Relaxed point defects in ScNb2O6 (P21/c)

Each is one defect in a periodic cell, named by the atoms that it adds and removes. Nearby atoms may have rearranged, and its site needn't be the most stable one. Unless it was free, the lattice is the bulk crystal's, which may come from another functional.

One interstitial O atom (Nb16O49Sc8, charge -2), loosely relaxed in r2SCAN:
73
Lattice="0 9.6789 0 -4.8291 0 -9.1798 -9.6647 4.8395 0.0034" pbc="T T T"
O -5.799 3.787 -9.177
O -10.596 3.947 -9.166
O -13.505 6.039 -9.168
O -10.41 8.714 -9.173
Sc -7.221 2.32 -9.092
Sc -6.957 7.062 -9.126
O -12.77 9.78 -9.148
Nb -4.777 4.899 -7.841
Nb -4.786 9.675 -7.84
O -8.134 8.143 -7.652
O -6.192 1.369 -7.56
O -8.225 3.38 -7.582
Nb -9.584 4.736 -7.627
O -11.08 6.364 -7.65
Nb -9.473 9.474 -7.568
O -11.031 11.145 -7.621
O -13.012 13.076 -7.594
O -6.361 6.056 -7.434
O -13.102 8.168 -7.358
O -5.765 3.774 -6.19
O -10.67 3.928 -6.202
O -8.768 5.83 -6.181
O -3.799 5.828 -6.156
Nb -12.053 7.065 -6.171
O -5.774 8.562 -6.194
O -10.591 8.735 -6.181
O -8.641 10.631 -6.21
Nb -12.016 11.981 -6.228
O -3.752 0.866 -6.134
Nb -7.111 2.455 -5.949
Nb -7.158 7.231 -5.93
Sc -4.777 9.548 -4.653
O -3.303 3.269 -4.553
O -8.352 3.372 -4.632
Sc -4.72 4.752 -4.65
O -6.276 6.05 -4.576
O -11.141 6.361 -4.551
O -3.324 8.105 -4.603
O -8.339 8.258 -4.61
O -6.256 10.929 -4.56
O -11.132 11.22 -4.636
Sc -9.699 4.892 -4.516
Sc -9.655 9.8 -4.499
Nb -7.269 7.26 -3.241
Nb -7.21 12.134 -3.242
Nb -2.341 2.574 -2.955
O -5.76 3.83 -2.967
O -8.619 5.817 -3.039
O -3.91 5.77 -2.994
Nb -2.424 7.387 -2.998
O -5.742 8.637 -2.963
O -10.65 8.75 -3.008
O -3.801 10.558 -3.006
O -8.632 10.764 -2.954
O -10.661 13.538 -2.98
O -1.553 6.15 -1.778
O -8.326 8.216 -1.774
O -1.417 1.463 -1.609
O -3.39 3.33 -1.55
Nb -4.831 9.791 -1.567
O -6.201 11.114 -1.582
O -8.181 13.163 -1.585
Nb -4.977 5.005 -1.52
O -6.279 6.364 -1.485
O -3.362 8.149 -1.546
Nb -9.538 4.834 -1.368
Nb -9.582 9.727 -1.343
Sc -7.524 11.831 -0.067
O -3.858 5.71 -0.019
Sc -7.351 7.657 -0.043
O -1.151 8.835 -0.05
O -3.854 10.548 -0.002
O -9.57 11.399 -0.023

One interstitial O atom (Nb16O49Sc8, charge -4), loosely relaxed in r2SCAN:
73
Lattice="0 9.6789 0 -4.8291 0 -9.1798 -9.6647 4.8395 0.0034" pbc="T T T"
O -10.598 8.727 -9.161
O -13.444 10.85 -9.154
Sc -7.618 2.527 -9.106
O -11.391 4.791 -9.131
O -8.759 5.875 -9.145
Sc -7.278 7.203 -9.096
Nb -9.755 4.748 -7.796
Nb -4.849 4.888 -7.82
Nb -4.991 9.782 -7.827
O -6.39 1.426 -7.662
O -6.251 6.212 -7.592
O -8.308 8.231 -7.568
O -13 8.278 -7.648
Nb -9.657 9.596 -7.621
O -11.139 11.13 -7.586
O -13.131 13.102 -7.57
O -8.151 3.577 -7.445
O -11.011 6.45 -7.392
O -3.853 1.015 -6.21
O -10.729 3.864 -6.156
O -8.723 5.875 -6.168
Nb -12.228 7.311 -6.177
O -5.844 8.628 -6.22
O -8.725 10.733 -6.23
Nb -12.18 12.077 -6.221
O -5.71 3.755 -6.14
O -3.811 5.763 -6.113
O -10.679 8.821 -6.123
Nb -7.196 2.502 -5.953
Nb -7.319 7.206 -5.947
Sc -4.807 9.571 -4.718
O -8.274 3.551 -4.591
Sc -9.801 4.87 -4.618
O -6.192 6.215 -4.581
O -11.205 6.382 -4.595
O -3.346 8.142 -4.59
O -8.186 8.46 -4.605
O -6.174 11.044 -4.589
O -11.164 11.234 -4.586
O -3.318 3.316 -4.548
Sc -4.773 4.78 -4.513
Sc -9.68 9.829 -4.529
Nb -7.27 12.093 -3.253
Nb -7.337 7.2 -3.247
O -5.806 8.703 -3.059
Nb -2.221 2.462 -2.977
O -3.798 5.782 -2.998
O -8.781 5.939 -3.015
Nb -2.425 7.218 -2.979
O -10.54 8.676 -3.025
O -3.853 10.601 -2.977
O -8.689 10.766 -2.951
O -10.725 13.573 -3.005
O -5.852 3.783 -2.935
O -3.297 3.505 -1.759
O -6.142 6.381 -1.772
O -1.437 6.267 -1.569
O -3.436 8.158 -1.594
Nb -4.929 9.718 -1.64
O -6.29 11.056 -1.568
O -8.278 13.176 -1.595
O -1.542 1.452 -1.518
O -8.162 8.286 -1.528
Nb -9.648 4.796 -1.376
Nb -4.933 4.799 -1.352
Nb -9.511 9.627 -1.307
Sc -7.07 7.022 -0.074
Sc -7.032 12.382 -0.055
O -4.97 3.116 -0.029
O -1.101 3.837 -0.003
O -8.849 6.084 -0.021
O -1.153 8.706 -0.027
O -3.89 10.442 -0.027

One interstitial O atom (Nb16O49Sc8, charge -1, atomic moments summing to 0.9 μB), loosely relaxed in r2SCAN:
73
Lattice="0 9.6789 0 -4.8291 0 -9.1798 -9.6647 4.8395 0.0034" pbc="T T T"
O -10.593 3.94 -9.163
Sc -7.213 2.341 -9.096
Sc -6.962 7.049 -9.127
O -12.833 9.749 -9.136
Nb -4.782 4.893 -7.773
Nb -4.782 9.68 -7.837
O -11.075 6.364 -7.651
O -8.136 8.133 -7.656
O -6.18 1.393 -7.564
O -8.206 3.397 -7.575
Nb -9.573 4.749 -7.623
Nb -9.458 9.475 -7.588
O -11.064 11.153 -7.625
O -13.028 13.055 -7.612
O -6.361 6.051 -7.41
O -13.113 8.147 -7.352
O -5.743 3.787 -6.171
O -10.676 3.927 -6.2
O -8.769 5.826 -6.176
O -3.794 5.816 -6.204
Nb -12.047 7.059 -6.167
O -5.783 8.578 -6.202
O -10.588 8.741 -6.201
O -8.637 10.633 -6.226
Nb -11.989 12.011 -6.209
O -3.743 0.858 -6.127
Nb -7.104 2.461 -5.947
Nb -7.154 7.243 -5.927
Sc -4.786 9.552 -4.653
O -8.369 3.337 -4.631
O -3.284 3.282 -4.553
Sc -4.694 4.777 -4.624
O -6.262 6.057 -4.587
O -3.345 8.091 -4.608
O -8.346 8.241 -4.599
O -6.294 10.915 -4.556
O -11.145 11.216 -4.638
Sc -9.692 4.89 -4.507
O -11.132 6.363 -4.544
Sc -9.663 9.785 -4.547
Nb -7.261 7.249 -3.243
Nb -7.199 12.15 -3.237
Nb -2.341 2.569 -2.958
O -5.763 3.833 -2.974
O -8.601 5.8 -3.032
O -3.913 5.777 -2.978
Nb -2.435 7.397 -2.989
O -5.735 8.64 -2.956
O -10.636 8.76 -2.999
O -3.807 10.575 -3.006
O -8.662 10.744 -2.969
O -10.669 13.542 -2.982
O -1.557 6.157 -1.79
O -8.311 8.223 -1.79
O -1.411 1.469 -1.602
O -3.379 3.341 -1.553
Nb -4.835 9.791 -1.571
O -6.221 11.116 -1.577
O -8.19 13.139 -1.573
Nb -4.983 5 -1.507
O -6.276 6.367 -1.479
O -3.361 8.162 -1.532
Nb -9.547 4.833 -1.365
Nb -9.559 9.734 -1.42
Sc -7.505 11.847 -0.064
O -0.933 3.84 -0.014
O -3.859 5.709 -0.013
O -8.674 6.036 0.004
Sc -7.351 7.643 -0.037
O -5.596 8.732 0.002
O -1.133 8.809 -0.036
O -3.854 10.567 -0.004
O -9.609 11.319 -0.023

One interstitial O atom (Nb16O49Sc8, charge -3, atomic moments summing to 0.9 μB), loosely relaxed in r2SCAN:
73
Lattice="0 9.6789 0 -4.8291 0 -9.1798 -9.6647 4.8395 0.0034" pbc="T T T"
O -8.759 5.801 -9.162
O -13.623 6.03 -9.163
O -10.595 8.74 -9.161
O -13.438 10.829 -9.163
Sc -7.628 2.557 -9.113
O -11.308 4.83 -9.128
Sc -7.294 7.18 -9.098
Nb -4.852 4.878 -7.842
Nb -5.024 9.8 -7.812
O -6.403 1.438 -7.678
Nb -9.748 4.756 -7.714
O -13.02 8.266 -7.656
O -6.262 6.191 -7.583
O -8.309 8.226 -7.582
Nb -9.651 9.601 -7.617
O -11.119 11.194 -7.584
O -13.102 13.108 -7.582
O -8.159 3.569 -7.41
O -11.004 6.458 -7.378
O -3.867 1.009 -6.207
O -10.721 3.897 -6.173
O -8.739 5.851 -6.17
Nb -12.246 7.309 -6.181
O -5.85 8.619 -6.211
O -8.716 10.717 -6.222
Nb -12.213 12.071 -6.213
O -5.717 3.74 -6.13
O -3.809 5.766 -6.141
O -10.696 8.844 -6.144
Nb -7.314 7.207 -5.957
Nb -7.2 2.505 -5.927
Sc -4.813 9.578 -4.708
O -3.31 3.318 -4.558
O -8.294 3.527 -4.582
Sc -4.766 4.788 -4.56
Sc -9.801 4.871 -4.571
O -6.197 6.215 -4.586
O -11.203 6.382 -4.604
O -3.356 8.137 -4.592
O -8.215 8.441 -4.615
O -6.199 11.032 -4.561
O -11.177 11.241 -4.589
Sc -9.69 9.83 -4.541
Nb -7.34 7.195 -3.259
Nb -7.283 12.097 -3.224
Nb -2.209 2.451 -2.983
O -5.834 3.816 -2.964
O -3.827 5.768 -2.987
O -8.784 5.936 -3.014
Nb -2.411 7.225 -2.971
O -10.549 8.682 -3.03
O -5.824 8.718 -3.043
O -3.842 10.583 -2.978
O -8.69 10.771 -2.964
O -10.739 13.567 -2.989
O -3.313 3.481 -1.798
O -6.142 6.375 -1.795
O -1.446 6.257 -1.578
O -3.44 8.151 -1.588
Nb -4.923 9.725 -1.636
O -6.27 11.099 -1.558
O -8.266 13.198 -1.577
O -1.531 1.448 -1.506
O -8.165 8.262 -1.512
Nb -4.929 4.801 -1.43
Nb -9.667 4.81 -1.347
Nb -9.504 9.611 -1.334
Sc -7.04 7.016 -0.074
Sc -7.033 12.379 -0.054
O -4.909 3.212 -0.034
O -1.098 3.837 -0.028
O -1.112 8.64 -0.008
O -3.91 10.481 -0.024

Sc in place of one Nb atom (Nb15O48Sc9, charge +2), loosely relaxed in r2SCAN:
72
Lattice="0 9.6789 0 -4.8291 0 -9.1798 -9.6647 4.8395 0.0034" pbc="T T T"
O -5.872 3.765 -9.178
O -10.609 8.781 -9.166
O -13.417 10.739 -9.168
Sc -11.971 12.163 -9.156
Sc -7.242 7.245 -9.113
Nb -4.869 4.879 -7.825
Sc -4.847 9.594 -7.659
O -6.372 1.395 -7.606
O -8.228 3.35 -7.562
Nb -9.582 4.783 -7.609
O -11.11 6.302 -7.617
O -6.209 6.262 -7.596
O -13.048 8.22 -7.586
O -8.214 8.263 -7.602
O -11.056 11.175 -7.552
O -12.967 13.057 -7.556
Nb -9.639 9.566 -7.535
O -5.802 3.776 -6.199
O -10.604 3.919 -6.196
O -8.683 5.819 -6.219
O -3.811 5.799 -6.15
Nb -12.152 7.125 -6.208
O -10.683 8.74 -6.167
O -8.723 10.637 -6.168
Nb -12.15 12.015 -6.156
O -3.874 0.979 -6.131
Nb -7.093 2.358 -6.149
O -5.82 8.66 -6.078
Nb -7.178 7.31 -5.937
Sc -4.813 4.764 -4.655
O -3.338 3.297 -4.614
O -8.155 3.351 -4.597
Sc -9.67 4.88 -4.596
O -6.325 6.105 -4.569
O -11.164 6.348 -4.607
O -8.41 8.196 -4.6
O -3.315 8.188 -4.57
Sc -4.799 9.653 -4.57
O -11.161 11.227 -4.557
O -6.331 11.169 -4.57
Sc -9.711 9.756 -4.508
Nb -7.25 7.299 -3.227
Nb -2.384 2.555 -3.073
Nb -7.387 12.142 -3.053
O -5.761 3.853 -2.973
O -8.692 5.828 -3.009
O -3.828 5.787 -3.012
Nb -2.353 7.331 -2.999
O -10.708 8.731 -2.986
O -5.825 8.69 -2.984
O -3.872 10.608 -2.97
O -8.684 10.731 -2.987
O -10.61 13.548 -3.013
O -1.477 1.429 -1.638
O -3.416 3.336 -1.621
Nb -4.887 4.946 -1.602
O -6.247 6.297 -1.576
O -1.443 6.294 -1.59
O -3.407 8.21 -1.595
O -8.265 8.301 -1.594
O -6.264 11.146 -1.624
O -8.162 13.138 -1.593
Nb -9.669 4.95 -1.472
Nb -4.863 9.759 -1.527
Nb -9.629 9.664 -1.334
O -8.749 5.806 -0.052
Sc -7.255 7.31 -0.077
O -0.907 8.726 -0.13
Sc -2.508 2.372 -0.02
O -5.695 3.959 -0.006
O -3.865 5.739 -0.008
O -3.957 10.567 -0.005

Sc in place of one Nb atom (Nb15O48Sc9, charge -2), loosely relaxed in r2SCAN:
72
Lattice="0 9.6789 0 -4.8291 0 -9.1798 -9.6647 4.8395 0.0034" pbc="T T T"
O -10.598 4.021 -9.163
O -13.41 5.941 -9.158
O -13.523 10.825 -9.164
Sc -7.289 2.332 -9.079
Sc -7.267 7.167 -9.109
O -10.6 8.846 -9.09
O -8.751 10.616 -9.098
Nb -4.85 4.833 -7.828
Nb -4.845 9.715 -7.839
O -6.252 1.34 -7.573
O -8.27 3.387 -7.576
Nb -9.596 4.759 -7.578
O -6.249 6.194 -7.583
O -11.058 6.39 -7.607
O -8.227 8.242 -7.594
O -13.038 8.285 -7.593
Nb -9.566 9.617 -7.63
O -11.068 11.235 -7.581
O -13.024 13.133 -7.56
O -3.788 1.014 -6.19
O -5.803 3.744 -6.19
O -10.651 3.974 -6.156
O -3.817 5.823 -6.172
O -8.699 5.865 -6.217
Nb -12.068 7.196 -6.174
O -5.781 8.632 -6.185
O -10.697 8.808 -6.186
Nb -12.125 12.019 -6.182
O -8.704 10.691 -6.136
Nb -7.154 7.311 -5.96
Nb -7.233 2.411 -5.911
Sc -4.801 4.746 -4.68
O -8.351 8.287 -4.653
O -3.309 3.337 -4.58
O -8.224 3.574 -4.588
O -6.272 6.126 -4.589
O -11.118 6.439 -4.619
O -3.316 8.156 -4.58
Sc -4.747 9.643 -4.641
O -11.171 11.24 -4.604
Sc -9.644 4.998 -4.497
Sc -9.794 9.709 -4.51
O -6.157 11.08 -4.53
Nb -7.217 7.343 -3.27
Nb -7.326 12.053 -3.2
O -5.801 8.675 -3.103
O -3.743 10.629 -3.095
Nb -2.475 2.456 -2.976
O -5.781 3.888 -2.988
O -3.831 5.764 -3.015
O -8.671 5.97 -2.964
Nb -2.358 7.41 -2.978
O -10.694 8.692 -2.969
O -8.728 10.749 -3.037
O -10.661 13.602 -3.028
O -1.462 1.431 -1.557
O -3.437 3.33 -1.559
Nb -4.899 4.96 -1.618
O -1.447 6.286 -1.617
O -6.203 6.355 -1.578
O -3.385 8.151 -1.571
O -8.199 8.386 -1.585
Sc -4.896 9.776 -1.568
O -6.285 11.217 -1.609
O -8.233 13.191 -1.585
Nb -9.606 4.883 -1.366
Nb -9.63 9.653 -1.364
Sc -7.176 7.394 -0.075
Sc -7.174 12.178 -0.1
O -1.097 3.818 -0.027
O -3.891 5.712 -0.013
O -0.997 8.599 -0.025

Sc in place of one O atom (Nb16O47Sc9, charge +1), loosely relaxed in r2SCAN:
72
Lattice="0 9.6789 0 -4.8291 0 -9.1798 -9.6647 4.8395 0.0034" pbc="T T T"
Sc -4.842 2.374 -9.174
O -10.488 3.912 -9.171
O -8.754 10.518 -9.172
O -13.418 10.827 -9.163
Sc -7.624 2.485 -9.092
Sc -7.306 7.149 -9.091
Nb -4.87 4.976 -7.851
O -6.14 1.518 -7.763
O -13.133 8.032 -7.795
Nb -4.796 9.496 -7.783
Nb -9.709 4.793 -7.567
O -8.334 8.139 -7.583
O -11.011 11.199 -7.6
O -12.947 13.114 -7.599
O -6.335 6.217 -7.53
O -11.06 6.327 -7.536
Nb -9.578 9.589 -7.53
O -8.297 3.441 -7.446
O -3.739 5.779 -6.253
O -3.85 0.952 -6.183
O -5.726 3.794 -6.196
O -5.897 8.613 -6.231
O -10.737 8.79 -6.188
O -8.646 10.638 -6.206
O -10.7 3.93 -6.149
O -8.741 5.825 -6.125
Nb -12.266 7.257 -6.141
Nb -12.028 11.968 -6.141
Nb -7.106 2.462 -5.995
Nb -7.297 7.203 -5.914
O -8.328 3.38 -4.656
Sc -4.761 4.829 -4.696
Sc -4.85 9.526 -4.677
O -3.303 3.323 -4.562
O -11.185 6.359 -4.632
O -3.399 8.066 -4.601
O -8.2 8.42 -4.564
O -6.277 10.935 -4.59
O -11.11 11.268 -4.567
Sc -9.719 4.852 -4.506
O -6.136 6.312 -4.527
Sc -9.664 9.797 -4.46
Nb -7.201 12.124 -3.269
Nb -7.371 7.198 -3.191
O -5.77 3.86 -3.088
Nb -2.23 2.39 -2.998
O -3.792 5.741 -3.021
O -8.745 5.849 -2.974
Nb -2.452 7.4 -2.983
O -10.652 8.696 -2.996
O -3.766 10.522 -3.036
O -10.768 13.614 -2.956
O -5.852 8.68 -2.917
O -8.628 10.764 -2.938
O -3.49 3.272 -1.701
O -6.254 6.17 -1.664
Nb -4.793 4.865 -1.634
O -1.482 6.307 -1.625
Nb -4.872 9.77 -1.622
O -6.144 11.2 -1.63
O -8.079 13.175 -1.591
O -3.475 8.147 -1.534
O -1.387 1.552 -1.433
O -8.379 8.103 -1.399
Nb -9.661 9.804 -1.351
Nb -9.543 4.663 -1.342
O -1.301 3.931 -0.057
Sc -6.851 7.247 -0.075
Sc -7.107 12.144 -0.062
O -3.948 5.708 -0.033
O -1.071 8.579 -0.014
O -5.76 8.847 0.002

Sc in place of one O atom (Nb16O47Sc9, charge +3), loosely relaxed in r2SCAN:
72
Lattice="0 9.6789 0 -4.8291 0 -9.1798 -9.6647 4.8395 0.0034" pbc="T T T"
O -13.615 6.079 -9.16
O -10.642 8.856 -9.163
Sc -7.159 1.976 -9.061
O -10.599 4.039 -9.146
Sc -7.389 7.59 -9.119
O -13.568 10.914 -9.145
O -6.514 6.076 -7.861
O -8.169 3.495 -7.798
Nb -4.778 4.843 -7.803
Nb -4.73 9.648 -7.793
O -11.078 6.351 -7.61
Nb -9.699 9.622 -7.559
O -11.104 11.185 -7.592
O -12.929 13.144 -7.553
O -6.205 1.284 -7.467
Nb -9.835 4.835 -7.461
O -8.329 8.23 -7.489
O -13.018 8.305 -7.527
O -5.718 8.458 -6.254
O -3.763 0.959 -6.162
O -5.795 3.818 -6.205
O -8.736 5.785 -6.175
O -3.869 5.851 -6.203
O -8.774 10.744 -6.234
O -10.623 3.807 -6.067
Nb -12.149 7.218 -6.073
O -10.675 8.755 -6.142
Nb -12.126 11.99 -6.127
Nb -7.193 2.486 -6.026
Nb -7.167 7.209 -6.012
Sc -4.768 4.77 -4.66
O -8.25 8.292 -4.69
Sc -4.808 9.585 -4.682
O -6.331 10.921 -4.676
O -3.294 3.33 -4.566
O -8.326 3.446 -4.61
O -11.162 6.371 -4.563
O -11.23 11.12 -4.556
O -6.255 6.128 -4.545
O -3.305 8.129 -4.547
Sc -9.647 9.76 -4.522
Sc -9.726 4.876 -4.419
Nb -7.287 7.266 -3.26
Nb -7.249 12.079 -3.306
O -5.693 3.691 -3.081
O -8.661 5.915 -2.974
Nb -2.388 7.258 -2.989
O -10.643 8.732 -2.979
O -5.789 8.673 -3.028
O -3.883 10.64 -3.019
O -8.711 10.789 -2.969
Nb -2.313 2.519 -2.94
O -3.9 5.739 -2.926
O -10.63 13.407 -2.886
O -1.432 1.369 -1.671
O -3.486 8.177 -1.65
O -8.167 8.373 -1.661
Nb -5.15 4.911 -1.643
Nb -4.919 9.781 -1.641
O -6.258 11.14 -1.585
O -8.069 13.215 -1.623
O -3.334 3.357 -1.474
O -6.306 6.374 -1.54
Nb -9.481 4.778 -1.37
O -1.646 6.152 -1.417
Nb -9.495 9.682 -1.375
Sc -2.595 4.747 -0.096
Sc -7.166 12.165 -0.055
O -0.938 3.669 -0.038
Sc -7.244 7.407 -0.032
O -1.087 8.839 -0.02
O -3.871 10.418 -0.03

Sc in place of one O atom (Nb16O47Sc9, charge -1), loosely relaxed in r2SCAN:
72
Lattice="0 9.6789 0 -4.8291 0 -9.1798 -9.6647 4.8395 0.0034" pbc="T T T"
O -8.741 5.729 -9.157
O -13.521 5.962 -9.165
Sc -7.315 7.195 -9.112
O -13.279 10.61 -9.137
Sc -7.227 2.353 -9.047
Nb -4.942 4.917 -7.81
Nb -4.793 9.601 -7.818
O -11.054 6.376 -7.725
O -13.028 13.004 -7.67
O -8.312 3.417 -7.614
Nb -9.656 4.798 -7.595
O -6.344 6.174 -7.566
O -8.28 8.19 -7.588
Nb -9.61 9.574 -7.618
O -10.995 11.232 -7.615
O -6.164 1.418 -7.522
O -13.127 8.187 -7.509
O -3.658 0.745 -6.183
O -10.748 4.004 -6.162
O -8.773 5.872 -6.169
O -3.822 5.858 -6.213
Nb -11.888 7.159 -6.163
O -5.807 8.537 -6.223
O -10.659 8.776 -6.176
O -8.675 10.59 -6.219
Nb -12.056 12.005 -6.222
Sc -4.829 2.435 -6.103
Nb -7.426 2.481 -5.939
Nb -7.248 7.269 -5.92
Sc -4.801 9.465 -4.652
O -6.087 11.024 -4.724
O -3.484 3.236 -4.615
O -8.398 3.573 -4.587
Sc -4.69 4.952 -4.58
O -6.286 6.125 -4.564
O -3.342 8.056 -4.58
O -8.346 8.311 -4.597
O -11.132 11.248 -4.622
Sc -9.747 4.972 -4.484
O -11.141 6.454 -4.502
Sc -9.652 9.831 -4.491
Nb -7.201 12.166 -3.36
Nb -7.314 7.263 -3.209
O -3.746 5.765 -2.969
O -8.692 5.918 -2.96
Nb -2.371 7.381 -2.995
O -5.779 8.663 -2.985
O -10.743 8.803 -3.017
O -3.812 10.549 -3.048
O -8.652 10.774 -3.002
O -10.699 13.589 -2.982
Nb -2.382 2.561 -2.931
O -5.783 3.895 -2.943
O -6.182 11.16 -1.677
O -1.478 1.47 -1.609
Nb -4.909 4.957 -1.564
O -1.415 6.319 -1.578
O -6.232 6.352 -1.56
O -3.433 8.152 -1.584
O -8.252 8.347 -1.633
Nb -4.857 9.806 -1.608
O -8.239 13.143 -1.64
O -3.444 3.337 -1.523
Nb -9.607 9.751 -1.372
Nb -9.585 4.788 -1.348
O -0.974 3.759 -0.075
Sc -7.274 7.409 -0.078
Sc -7.178 12.154 -0.147
O -5.778 3.974 0.002
O -1.14 8.7 -0.043
O -5.786 8.847 -0.012
O -3.861 10.537 -0.018

Sc in place of one O atom (Nb16O47Sc9, charge +2, atomic moments summing to 0.9 μB), loosely relaxed in r2SCAN:
72
Lattice="0 9.6789 0 -4.8291 0 -9.1798 -9.6647 4.8395 0.0034" pbc="T T T"
O -10.59 8.875 -9.163
O -8.739 10.518 -9.151
O -13.398 10.793 -9.161
Sc -7.633 2.501 -9.089
Sc -7.278 7.159 -9.091
O -5.79 8.564 -9.137
Nb -4.878 4.956 -7.85
O -6.127 1.521 -7.754
O -13.154 7.989 -7.816
Nb -9.729 4.792 -7.603
O -11.077 6.321 -7.56
O -8.32 8.144 -7.585
Nb -4.818 9.481 -7.639
O -11 11.203 -7.592
O -12.958 13.121 -7.613
O -6.313 6.234 -7.508
Nb -9.56 9.602 -7.523
O -8.309 3.451 -7.448
O -3.728 5.776 -6.265
O -3.873 0.939 -6.173
O -5.737 3.81 -6.195
O -10.713 3.93 -6.172
O -5.912 8.656 -6.241
O -10.739 8.774 -6.187
O -8.647 10.639 -6.192
O -8.763 5.823 -6.142
Nb -12.249 7.282 -6.15
Nb -12.018 11.962 -6.133
Nb -7.108 2.477 -5.999
Nb -7.345 7.169 -5.92
Sc -4.765 4.843 -4.702
O -11.206 6.356 -4.65
O -3.322 3.322 -4.577
O -8.339 3.376 -4.642
O -3.402 8.064 -4.607
Sc -4.855 9.532 -4.603
O -6.29 10.935 -4.598
O -11.103 11.266 -4.565
Sc -9.747 4.84 -4.539
O -6.111 6.379 -4.547
O -8.134 8.441 -4.549
Sc -9.643 9.793 -4.453
Nb -7.194 12.12 -3.268
Nb -7.385 7.178 -3.184
O -5.773 3.883 -3.095
Nb -2.241 2.396 -3.007
O -8.768 5.83 -2.992
O -3.798 5.759 -3.018
Nb -2.469 7.391 -2.985
O -10.645 8.683 -3.009
O -3.771 10.521 -3.035
O -10.799 13.638 -2.971
O -5.842 8.672 -2.877
O -8.625 10.768 -2.927
O -3.488 3.28 -1.711
Nb -4.801 4.868 -1.637
O -6.275 6.159 -1.649
O -1.47 6.314 -1.633
Nb -4.863 9.772 -1.604
O -6.124 11.211 -1.634
O -8.06 13.187 -1.579
O -3.446 8.162 -1.514
O -1.419 1.53 -1.448
Nb -9.56 4.623 -1.42
O -8.388 8.089 -1.41
Nb -9.662 9.799 -1.356
O -1.284 3.911 -0.056
Sc -6.847 7.294 -0.087
Sc -7.098 12.12 -0.063
Sc -0.032 2.324 -0.035
O -5.656 3.903 -0.011
O -3.929 5.71 -0.037

Nb in place of one Sc atom (Nb17O48Sc7, charge +4), loosely relaxed in r2SCAN:
72
Lattice="0 9.6789 0 -4.8291 0 -9.1798 -9.6647 4.8395 0.0034" pbc="T T T"
O -5.759 3.894 -9.162
O -13.593 5.764 -9.17
O -13.533 10.618 -9.155
O -8.745 10.582 -9.166
Sc -7.229 2.407 -9.086
Sc -7.243 7.234 -9.148
Nb -9.513 4.819 -7.728
Nb -4.933 9.67 -7.717
O -8.277 3.384 -7.585
O -11.122 6.331 -7.619
O -6.225 6.261 -7.619
O -13.058 8.237 -7.57
O -8.189 8.267 -7.57
Nb -9.648 9.507 -7.617
O -11.071 11.174 -7.594
O -13.039 13.058 -7.588
O -6.295 1.331 -7.549
Nb -4.871 4.882 -7.448
O -3.841 0.93 -6.231
O -5.895 3.74 -6.16
O -10.639 3.988 -6.214
O -8.671 5.864 -6.25
Nb -12.118 7.151 -6.218
O -5.744 8.625 -6.171
O -10.704 8.737 -6.198
O -8.764 10.625 -6.174
Nb -11.954 12.175 -6.2
O -3.769 5.892 -6.071
Nb -7.17 7.258 -5.957
Nb -7.362 2.308 -5.923
Nb -4.785 4.746 -4.713
O -3.423 3.323 -4.58
O -8.248 3.53 -4.581
Sc -9.694 4.969 -4.642
O -11.198 6.433 -4.596
O -8.362 8.195 -4.628
O -3.255 8.207 -4.581
Sc -4.728 9.644 -4.598
O -6.171 11.077 -4.582
O -11.123 11.257 -4.596
O -6.304 6.068 -4.49
Sc -9.78 9.691 -4.542
Nb -7.182 7.368 -3.216
Nb -7.358 11.994 -3.248
O -3.825 5.798 -3.071
O -5.829 3.761 -3.017
O -8.719 5.889 -2.974
Nb -2.415 7.304 -3.026
O -5.757 8.679 -3.005
O -8.74 10.647 -2.989
O -3.825 10.616 -2.973
O -10.633 13.62 -2.994
Nb -2.346 2.484 -2.943
O -10.693 8.742 -2.947
Nb -4.954 4.856 -1.686
O -1.47 1.471 -1.571
O -3.407 3.377 -1.579
Nb -9.53 4.808 -1.612
O -6.265 6.272 -1.608
O -1.419 6.308 -1.607
O -3.378 8.198 -1.604
O -8.24 8.307 -1.623
O -6.281 11.062 -1.593
O -8.234 13.098 -1.588
Nb -4.835 9.825 -1.531
Nb -9.623 9.679 -1.361
O -3.903 5.767 -0.054
Sc -7.277 7.294 -0.085
O -5.751 3.961 -0.036
O -5.742 8.742 -0.002
O -0.918 8.755 -0.033
Sc -7.219 12.12 -0.048
